Relaxed crystal structures

Ti3Ge (P63/mmc), no spin, relaxed in r2SCAN:
{"group": "P6_3/mmc", "cell": {"a": 5.666, "c": 4.577}, "sites": [["Ti", "6h", 0.83, 0.66, 0.25], ["Ge", "2c", "1/3", "2/3", 0.25]]}

Ti3Ge (P63/mmc), relaxed in PBEsol:
{"group": "P6_3/mmc", "cell": {"a": 5.618, "c": 4.538}, "sites": [["Ti", "6h", 0.8302, 0.6604, 0.25], ["Ge", "2c", "1/3", "2/3", 0.25]]}
